Relaxed crystal structures

Na4Ca2O (P-3m1), relaxed in r2SCAN:
{"group": "P-3m1", "cell": {"a": 3.585, "c": 18.694}, "sites": [["O", "1a", 0, 0, 0], ["Ca", "2d", "1/3", "2/3", 0.072], ["Na", "2c", 0, 0, 0.2445], ["Na", "2d", "2/3", "1/3", 0.4155]]}

Na4Li2O (P-3m1), relaxed in r2SCAN:
{"group": "P-3m1", "cell": {"a": 3.372, "c": 16.169}, "sites": [["O", "1a", 0, 0, 0], ["Li", "2d", "1/3", "2/3", 0.0366], ["Na", "2c", 0, 0, 0.2085], ["Na", "2d", "2/3", "1/3", 0.4022]]}

Na4Pd2O (I4/mmm), relaxed in r2SCAN:
{"group": "I4/mmm", "cell": {"a": 3.93, "c": 14.66}, "sites": [["O", "2a", 0, 0, 0], ["Na", "8g", 0, 0.5, 0.0965], ["Pd", "4e", 0, 0, 0.2534]]}

Na4Pt2O (I4/mmm), relaxed in r2SCAN:
{"group": "I4/mmm", "cell": {"a": 3.865, "c": 14.829}, "sites": [["O", "2a", 0, 0, 0], ["Na", "8g", 0, 0.5, 0.0961], ["Pt", "4e", 0, 0, 0.2542]]}

Na4Ag2O (I4/mmm), relaxed in r2SCAN:
{"group": "I4/mmm", "cell": {"a": 4.053, "c": 15.297}, "sites": [["O", "2a", 0, 0, 0], ["Na", "8g", 0, 0.5, 0.0907], ["Ag", "4e", 0, 0, 0.2558]]}

Na4Pd2O (P4/nmm), relaxed in r2SCAN:
{"group": "P4/nmm", "origin": 2, "cell": {"a": 3.937, "c": 14.55}, "sites": [["Na", "2a", 0.75, 0.25, 0], ["O", "2c", 0.25, 0.25, 0.0935], ["Na", "4f", 0.75, 0.25, 0.1917], ["Pd", "2c", 0.25, 0.25, 0.3488], ["Pd", "2c", 0.25, 0.25, 0.6552], ["Na", "2b", 0.75, 0.25, 0.5]]}

Li4Cu2O (P4/nmm), relaxed in r2SCAN:
{"group": "P4/nmm", "origin": 2, "cell": {"a": 3.404, "c": 12.949}, "sites": [["Li", "2a", 0.75, 0.25, 0], ["O", "2c", 0.25, 0.25, 0.0869], ["Li", "4f", 0.75, 0.25, 0.1779], ["Cu", "2c", 0.25, 0.25, 0.3443], ["Cu", "2c", 0.25, 0.25, 0.6625], ["Li", "2b", 0.75, 0.25, 0.5]]}

Na4Ag2O (P4/nmm), relaxed in r2SCAN:
{"group": "P4/nmm", "origin": 2, "cell": {"a": 4.046, "c": 15.232}, "sites": [["Na", "2a", 0.75, 0.25, 0], ["O", "2c", 0.25, 0.25, 0.0899], ["Na", "4f", 0.75, 0.25, 0.1808], ["Ag", "2c", 0.25, 0.25, 0.3444], ["Ag", "2c", 0.25, 0.25, 0.6615], ["Na", "2b", 0.75, 0.25, 0.5]]}

Na4Au2O (P4/nmm), relaxed in r2SCAN:
{"group": "P4/nmm", "origin": 2, "cell": {"a": 4.031, "c": 14.75}, "sites": [["Na", "2a", 0.75, 0.25, 0], ["O", "2c", 0.25, 0.25, 0.0923], ["Na", "4f", 0.75, 0.25, 0.1873], ["Au", "2c", 0.25, 0.25, 0.3479], ["Au", "2c", 0.25, 0.25, 0.6589], ["Na", "2b", 0.75, 0.25, 0.5]]}

Na4Au2O (I4/mmm), relaxed in r2SCAN:
{"group": "I4/mmm", "cell": {"a": 4.034, "c": 14.847}, "sites": [["O", "2a", 0, 0, 0], ["Na", "8g", 0, 0.5, 0.0941], ["Au", "4e", 0, 0, 0.2567]]}

Na4Pd2O (I4/mmm), relaxed in r2SCAN:
{"group": "I4/mmm", "cell": {"a": 3.94, "c": 43.501}, "sites": [["O", "2a", 0, 0, 0], ["O", "4e", 0, 0, 0.4372], ["Na", "8g", 0, 0.5, 0.0315], ["Na", "8g", 0, 0.5, 0.0956], ["Na", "8g", 0, 0.5, 0.1987], ["Pd", "4e", 0, 0, 0.1468], ["Pd", "4e", 0, 0, 0.3519], ["Pd", "4e", 0, 0, 0.2499]]}

Na4Pd2O (Pmma), relaxed in r2SCAN:
{"group": "Pmma", "cell": {"a": 3.971, "b": 4.01, "c": 15.354}, "sites": [["Pd", "2e", 0.25, 0, 0.0602], ["Pd", "2f", 0.25, 0.5, 0.9358], ["Na", "2f", 0.25, 0.5, 0.2055], ["Na", "2e", 0.25, 0, 0.7924], ["O", "2e", 0.25, 0, 0.3084], ["Na", "2f", 0.25, 0.5, 0.3887], ["Na", "2e", 0.25, 0, 0.6078]]}

Na4Pd2O (C2/c), relaxed in PBEsol:
{"group": "C2/c", "cell": {"a": 7.685, "b": 30.182, "c": 5.438, "beta": 134.95}, "sites": [["Na", "4e", 0, 0.0035, 0.25], ["Na", "4e", 0, 0.0999, 0.25], ["Na", "4e", 0, 0.2414, 0.25], ["Na", "4e", 0, 0.4119, 0.25], ["Na", "4e", 0, 0.5037, 0.25], ["Na", "4e", 0, 0.6001, 0.25], ["Na", "4e", 0, 0.7411, 0.25], ["Na", "4e", 0, 0.9114, 0.25], ["Pd", "8f", 0.1843, 0.1728, 0.1189], ["Pd", "8f", 0.1849, 0.3285, 0.2504], ["O", "8f", 0.2496, 0.0461, 0.2493]]}
